Relaxed surfaces of Zr2Pm2O7 (Fd-3m)

Miller indices refer to the conventional cell with roughly a = 10.7 Å. A slab's termination, or an adsorbate's site, needn't be the most stable one. Unless it was free, the lattice is the bulk crystal's, which may come from another functional.

A (331) slab (70 O, 20 Pm and 20 Zr atoms), relaxed in r2SCAN with the first 44 atoms held:
110
Lattice="7.5394 0 0 3.7697 16.4317 0 0 0 27.614" pbc="T T F"
O 1.885 6.942 11.506
Zr 3.77 6.054 11.715
Zr 7.539 6.054 11.715
Pm 5.655 14.27 11.715
Zr 9.424 14.27 11.715
O 5.655 5.166 11.924
O 3.473 13.041 12.31
O 7.837 13.041 12.31
O 1.885 2.571 12.536
O 5.655 2.162 12.632
Pm 3.77 0.865 12.938
Pm 7.539 0.865 12.938
Zr 5.655 9.081 12.938
Pm 9.424 9.081 12.938
O 4.067 10.446 12.921
O 7.242 10.446 12.921
O 4.067 7.715 12.954
O 7.242 7.715 12.954
O 5.655 15.999 13.244
O 9.424 15.59 13.34
O 3.473 5.121 13.566
O 7.837 5.121 13.566
O 5.655 12.996 13.952
Zr 1.885 3.892 14.161
Pm 5.655 3.892 14.161
Zr 3.77 12.108 14.161
Zr 7.539 12.108 14.161
O 9.424 11.219 14.37
O 3.473 2.663 14.756
O 7.837 2.663 14.756
O 5.655 8.625 14.982
O 1.885 8.216 15.078
O 4.067 0.068 15.368
O 7.242 0.068 15.368
Pm 3.77 6.919 15.384
Pm 7.539 6.919 15.384
O 3.473 13.769 15.401
O 7.837 13.769 15.401
Pm 5.655 15.134 15.384
Zr 9.424 15.134 15.384
O 5.655 5.621 15.69
O 1.885 5.212 15.786
O 4.067 11.175 16.012
O 7.242 11.175 16.012
O 1.885 6.43 7.813
O 7.982 14.895 7.974
O 10.867 14.895 7.974
O 3.638 12.262 8.059
O 7.671 12.262 8.059
Zr 9.424 13.302 8.112
Pm 5.655 13.541 8.067
O 5.655 4.117 8.376
Pm 3.603 5.052 8.395
Pm 7.706 5.052 8.395
O 1.885 3.496 8.462
O 3.942 9.351 8.774
O 7.367 9.351 8.774
O 5.655 0.888 9.02
O 5.655 15.767 9.15
Pm 1.885 8.194 9.25
Zr 5.655 8.449 9.319
Zr 7.644 16.351 9.283
Zr 11.204 16.351 9.283
O 4.21 6.86 9.786
O 7.099 6.86 9.786
O 5.655 12.688 10.088
O 9.424 12.953 10.054
Pm 3.76 11.217 10.279
Pm 7.549 11.217 10.279
Pm 5.655 2.97 10.417
O 3.516 1.627 10.477
O 7.794 1.627 10.477
Zr 1.885 2.897 10.469
O 3.422 4.337 10.556
O 7.887 4.337 10.556
O 9.424 9.996 10.781
O 5.655 9.66 10.85
O 7.802 15.451 11.04
O 11.047 15.451 11.04
O 5.655 2.664 16.418
Zr 3.772 1.701 16.725
Zr 7.537 1.701 16.725
Pm 9.424 9.998 16.725
Zr 5.655 10.062 16.76
O 1.885 0.815 16.902
O 4.004 8.709 17.257
O 7.305 8.709 17.257
O 9.424 14.602 17.39
O 5.655 14.344 17.459
O 3.774 6.071 17.621
O 7.535 6.071 17.621
Pm 5.655 4.571 17.673
O 3.384 3.457 17.805
O 7.925 3.457 17.805
Zr 1.885 4.836 17.816
Pm 3.778 12.949 17.81
Pm 7.531 12.949 17.81
O 9.424 11.779 18.043
O 5.655 11.447 18.214
O 4.228 0.681 18.386
O 7.081 0.681 18.386
Zr 3.628 7.594 18.875
Zr 7.681 7.594 18.875
O 9.424 8.742 18.907
Pm 5.655 15.935 18.929
Zr 9.424 15.662 19.017
O 1.885 6.238 19.372
O 5.655 7.488 19.485
O 3.648 14.689 19.51
O 7.661 14.689 19.51

A (211) slab (70 O, 20 Pm and 20 Zr atoms), relaxed in r2SCAN with the first 38 atoms held:
110
Lattice="7.5394 0 0 0 18.4676 0 0 0 26.3621" pbc="T T F"
O 1.885 2.066 11.348
O 1.885 6.683 11.348
O 4.067 8.222 11.921
O 7.242 8.222 11.921
O 4.067 12.839 11.921
O 7.242 12.839 11.921
Zr 0 6.156 12.093
Zr 3.77 6.156 12.093
Pm 0 15.39 12.093
Pm 3.77 15.39 12.093
O 0.297 4.09 12.264
O 3.473 4.09 12.264
O 0.297 17.941 12.264
O 3.473 17.941 12.264
O 5.655 5.629 12.838
O 5.655 10.246 12.838
Zr 1.885 3.078 13.181
Pm 5.655 3.078 13.181
O 1.885 10.003 13.181
Pm 1.885 12.312 13.181
Zr 5.655 12.312 13.181
O 1.885 14.62 13.181
O 5.655 0.527 13.524
O 5.655 14.378 13.524
O 0.297 2.066 14.098
O 3.473 2.066 14.098
O 0.297 6.683 14.098
O 3.473 6.683 14.098
Zr 0 0 14.269
Zr 3.77 0 14.269
Pm 0 9.234 14.269
Pm 3.77 9.234 14.269
O 4.067 11.785 14.441
O 7.242 11.785 14.441
O 4.067 16.402 14.441
O 7.242 16.402 14.441
O 1.885 4.09 15.014
O 1.885 17.941 15.014
O 6.223 7.196 7.69
O 0.243 15.587 7.676
O 3.184 16.435 7.712
O 0.162 11.433 7.8
Pm 7.408 9.336 7.907
Zr 3.972 18.106 7.887
O 5.633 3.746 8.528
O 1.659 8.355 8.737
O 2.088 13.101 8.663
O 5.567 17.632 8.668
Zr 5.702 5.693 8.786
Zr 1.759 15.123 8.783
O 1.854 3.91 8.918
Pm 5.874 15.158 8.913
Pm 1.823 6.181 9.146
O 5.632 12.801 9.237
O 3.308 0.693 9.413
Zr 0.193 12.291 9.598
O 0.186 0.676 9.837
O 4.042 5.778 9.929
Zr 3.701 12.524 9.914
O 3.709 14.621 9.906
Pm 0.042 2.941 9.976
Pm 3.662 3.059 10.014
O 7.234 5.646 10.035
O 7.188 10.102 10.013
O 0.206 14.401 9.977
O 4.154 10.339 10.113
O 1.807 16.45 10.507
O 1.865 11.636 10.772
Pm 2.002 9.389 10.894
Zr 1.769 18.415 10.873
O 5.707 16.177 11.048
Pm 5.796 18.424 11.015
O 5.583 2.297 11.051
Zr 5.611 9.391 11.13
Zr 5.611 15.232 15.232
O 5.583 3.859 15.311
Pm 5.796 6.199 15.347
O 5.707 8.447 15.314
Zr 1.769 6.209 15.489
Pm 2.002 15.234 15.468
O 1.865 12.988 15.59
O 1.807 8.173 15.855
O 4.154 14.285 16.249
O 7.234 0.51 16.327
Pm 3.662 3.097 16.348
O 7.188 14.521 16.349
O 4.042 0.377 16.433
Pm 0.042 3.215 16.387
O 0.206 10.223 16.385
Zr 3.701 12.099 16.448
O 0.186 5.479 16.525
O 3.709 10.002 16.456
Zr 0.193 12.332 16.764
O 3.308 5.463 16.949
O 5.632 11.822 17.125
Pm 1.823 18.443 17.216
O 1.854 2.246 17.444
Pm 5.874 9.466 17.449
Zr 5.702 0.463 17.576
Zr 1.759 9.5 17.579
O 1.659 16.269 17.625
O 5.567 6.991 17.694
O 2.088 11.523 17.699
O 5.633 2.41 17.834
Zr 3.972 6.518 18.475
Pm 7.408 15.288 18.455
O 0.162 13.191 18.562
O 3.184 8.189 18.651
O 0.243 9.036 18.686
O 6.223 17.428 18.672

A (110) slab (42 O, 12 Pm and 12 Zr atoms), relaxed in r2SCAN with the first 22 atoms held:
66
Lattice="7.5394 0 0 0 10.6623 0 0 0 25.2014" pbc="T T F"
O 0.297 3.998 11.51
O 3.473 3.998 11.51
O 4.067 6.664 11.51
O 7.242 6.664 11.51
Zr 1.885 2.666 11.807
Pm 5.655 2.666 11.807
Pm 1.885 7.997 11.807
Zr 5.655 7.997 11.807
O 0.297 1.333 12.104
O 3.473 1.333 12.104
O 4.067 9.329 12.104
O 7.242 9.329 12.104
Zr 0 0 13.692
Zr 3.77 0 13.692
O 5.655 0.913 13.692
O 1.885 3.578 13.692
O 5.655 3.998 13.692
Pm 0 5.331 13.692
Pm 3.77 5.331 13.692
O 1.885 6.664 13.692
O 5.655 7.084 13.692
O 1.885 9.75 13.692
O 0.111 1.474 7.801
O 3.659 1.474 7.801
O 3.88 9.189 7.801
O 7.429 9.189 7.801
Zr 1.885 2.481 8.121
Zr 5.655 8.181 8.121
Pm 5.655 2.755 8.165
Pm 1.885 7.907 8.165
O 0.476 3.991 8.408
O 3.294 3.991 8.408
O 4.246 6.671 8.408
O 7.063 6.671 8.408
Pm 0 0 9.609
Pm 3.77 0 9.609
Zr 0 5.331 9.8
Zr 3.77 5.331 9.8
O 5.655 1.38 9.914
O 1.885 1.642 9.916
O 5.655 4.332 9.904
O 1.885 6.33 9.904
O 5.655 9.02 9.916
O 1.885 9.283 9.914
O 0.312 1.337 15.299
O 3.457 1.337 15.299
O 4.082 9.326 15.299
O 7.227 9.326 15.299
Pm 5.655 2.476 15.461
Pm 1.885 8.186 15.461
Zr 1.885 2.594 15.733
Zr 5.655 8.069 15.733
O 0.142 3.942 16.056
O 3.627 3.942 16.056
O 3.912 6.72 16.056
O 7.397 6.72 16.056
Pm 0 0 17.273
Pm 3.77 0 17.273
O 5.655 1.313 17.376
Zr 0 5.331 17.408
Zr 3.77 5.331 17.408
O 1.885 9.349 17.376
O 1.885 1.634 17.476
O 5.655 9.029 17.476
O 5.655 5.205 18.116
O 1.885 5.458 18.116

A (111) slab (28 O, 8 Pm and 8 Zr atoms), relaxed in r2SCAN with the first 19 atoms held:
44
Lattice="7.5394 0 0 -3.7697 6.5293 0 0 0 26.2528" pbc="T T F"
O 1.885 0.745 11.303
O -0.297 4.524 11.303
O 4.067 4.524 11.303
Zr 0 0 11.83
Zr 3.77 0 11.83
Zr -1.885 3.265 11.83
Pm 1.885 3.265 11.83
O -0.297 2.005 12.357
O 4.067 2.005 12.357
O 1.885 5.784 12.357
O -1.885 3.608 13.896
O -3.473 6.358 13.896
O -0.297 6.358 13.896
O 1.885 3.265 14.138
Pm 0 2.176 14.908
Pm 3.77 2.176 14.908
Zr -1.885 5.441 14.908
Pm 1.885 5.441 14.908
O 5.655 1.088 15.677
O -0.157 2.086 7.91
O 3.926 2.086 7.91
O 1.885 5.622 7.91
O -1.885 5.441 8.23
Zr 5.655 1.088 8.548
Pm 1.885 1.097 8.782
Pm 0.008 4.348 8.782
Pm 3.762 4.348 8.782
O 1.885 3.265 9.677
O 4.172 0.232 9.9
O 7.137 0.232 9.9
O 5.655 2.8 9.9
O 1.885 0.768 16.01
O -0.277 4.513 16.01
O 4.047 4.513 16.01
O 0.274 2.334 17.669
O 3.496 2.334 17.669
O 1.885 5.125 17.669
Zr 1.885 1.016 17.952
Pm 5.655 1.088 17.998
Zr -0.063 4.389 17.952
Zr 3.833 4.389 17.952
O -1.885 3.66 18.597
O -3.427 6.332 18.597
O -0.342 6.332 18.597

A (111) slab (112 O, 32 Pm and 32 Zr atoms), relaxed in r2SCAN with the first 76 atoms held:
176
Lattice="15.0787 0 0 -7.5394 13.0586 0 0 0 27.7917" pbc="T T F"
Zr 0 0 11.83
Zr 3.77 0 11.83
Zr 7.539 0 11.83
Zr 11.309 0 11.83
Zr -1.885 3.265 11.83
Pm 1.885 3.265 11.83
Zr 5.655 3.265 11.83
Pm 9.424 3.265 11.83
Zr -3.77 6.529 11.83
Zr 0 6.529 11.83
Zr 3.77 6.529 11.83
Zr 7.539 6.529 11.83
Zr -5.655 9.794 11.83
Pm -1.885 9.794 11.83
Zr 1.885 9.794 11.83
Pm 5.655 9.794 11.83
O -0.297 2.005 12.357
O 4.067 2.005 12.357
O 7.242 2.005 12.357
O 11.606 2.005 12.357
O 1.885 5.784 12.357
O 9.424 5.784 12.357
O -4.067 8.534 12.357
O 0.297 8.534 12.357
O 3.473 8.534 12.357
O 7.837 8.534 12.357
O -1.885 12.313 12.357
O 5.655 12.313 12.357
O -1.885 3.608 13.896
O 5.655 3.608 13.896
O -3.473 6.358 13.896
O -0.297 6.358 13.896
O 4.067 6.358 13.896
O 7.242 6.358 13.896
O -5.655 10.137 13.896
O 1.885 10.137 13.896
O -7.242 12.887 13.896
O -4.067 12.887 13.896
O 0.297 12.887 13.896
O 3.473 12.887 13.896
O 1.885 3.265 14.138
O 9.424 3.265 14.138
O -1.885 9.794 14.138
O 5.655 9.794 14.138
Pm 0 2.176 14.908
Pm 3.77 2.176 14.908
Pm 7.539 2.176 14.908
Pm 11.309 2.176 14.908
Zr -1.885 5.441 14.908
Pm 1.885 5.441 14.908
Zr 5.655 5.441 14.908
Pm 9.424 5.441 14.908
Pm -3.77 8.706 14.908
Pm 0 8.706 14.908
Pm 3.77 8.706 14.908
Pm 7.539 8.706 14.908
Zr -5.655 11.97 14.908
Pm -1.885 11.97 14.908
Zr 1.885 11.97 14.908
Pm 5.655 11.97 14.908
O 5.655 1.088 15.677
O 13.194 1.088 15.677
O 1.885 7.617 15.677
O 9.424 7.617 15.677
O 1.885 0.745 15.92
O 9.424 0.745 15.92
O -0.297 4.524 15.92
O 4.067 4.524 15.92
O 7.242 4.524 15.92
O 11.606 4.524 15.92
O -1.885 7.274 15.92
O 5.655 7.274 15.92
O -4.067 11.054 15.92
O 0.297 11.054 15.92
O 3.473 11.054 15.92
O 7.837 11.054 15.92
O -0.157 2.086 7.824
O 11.466 2.086 7.824
O 5.655 12.152 7.824
O 3.951 2.1 7.854
O 7.358 2.1 7.854
O 1.91 5.636 7.854
O 9.399 5.636 7.854
O 3.613 8.587 7.854
O 7.696 8.587 7.854
O -1.885 5.449 8.091
O 5.655 5.441 8.142
O -5.648 11.967 8.091
O 1.878 11.967 8.091
Zr 13.194 1.088 8.522
Pm 1.77 1.111 8.743
Pm 9.539 1.111 8.743
Zr 5.655 1.393 8.655
Pm -0.038 4.242 8.743
Pm 11.347 4.242 8.743
Pm 3.757 4.346 8.741
Pm 7.552 4.346 8.741
Zr 2.149 7.465 8.655
Zr 9.16 7.465 8.655
Pm 5.655 7.632 8.741
Pm 3.847 10.97 8.743
Pm 7.462 10.97 8.743
Pm -1.885 7.406 9.079
Pm -3.953 10.988 9.079
Pm 0.184 10.988 9.079
O -1.885 9.794 9.241
O 1.873 3.258 9.613
O 9.436 3.258 9.613
O 5.655 9.807 9.613
O 4.25 0.047 9.736
O 7.059 0.047 9.736
O 0.28 6.922 9.736
O 11.029 6.922 9.736
O 1.685 9.355 9.736
O 9.624 9.355 9.736
O 11.662 0.204 9.795
O 14.725 0.204 9.795
O 5.655 2.95 9.796
O 13.194 2.857 9.795
O 3.497 6.687 9.796
O 7.812 6.687 9.796
O 1.915 0.687 11.264
O 9.394 0.687 11.264
O 4.077 4.53 11.313
O 7.232 4.53 11.313
O -0.333 4.579 11.264
O 11.642 4.579 11.264
O 5.655 7.263 11.313
O 3.407 11.057 11.264
O 7.902 11.057 11.264
O -1.885 7.307 11.375
O -4.039 11.038 11.375
O 0.269 11.038 11.375
O 0.096 2.232 17.258
O 3.66 2.246 17.27
O 7.649 2.246 17.27
O 11.213 2.232 17.258
O 1.89 5.312 17.27
O 9.419 5.312 17.27
O 3.885 8.766 17.27
O 7.425 8.766 17.27
O 5.655 11.86 17.258
O -3.426 8.904 17.671
O -0.344 8.904 17.671
O -1.885 11.573 17.671
Pm 13.194 1.088 17.904
Zr 1.845 1.231 17.938
Pm 5.655 1.189 17.941
Zr 9.464 1.231 17.938
Zr 0.104 4.247 17.938
Zr 11.205 4.247 17.938
Zr 3.668 4.294 17.926
Zr 7.641 4.294 17.926
Zr -1.885 7.452 17.906
Pm 1.972 7.567 17.941
Pm 9.337 7.567 17.941
Zr 5.655 7.735 17.926
Zr 3.913 10.845 17.938
Zr 7.396 10.845 17.938
Zr -3.913 10.965 17.906
Zr 0.144 10.965 17.906
O -1.885 3.685 18.459
O 5.655 3.662 18.466
O -3.43 6.244 18.487
O -0.339 6.244 18.487
O 4.114 6.33 18.466
O 7.195 6.33 18.466
O -5.732 10.23 18.487
O 1.962 10.23 18.487
O -7.176 12.848 18.459
O 3.406 12.848 18.459
O -4.186 12.907 18.487
O 0.417 12.907 18.487
O 1.869 3.256 18.822
O 9.44 3.256 18.822
O 5.655 9.812 18.822
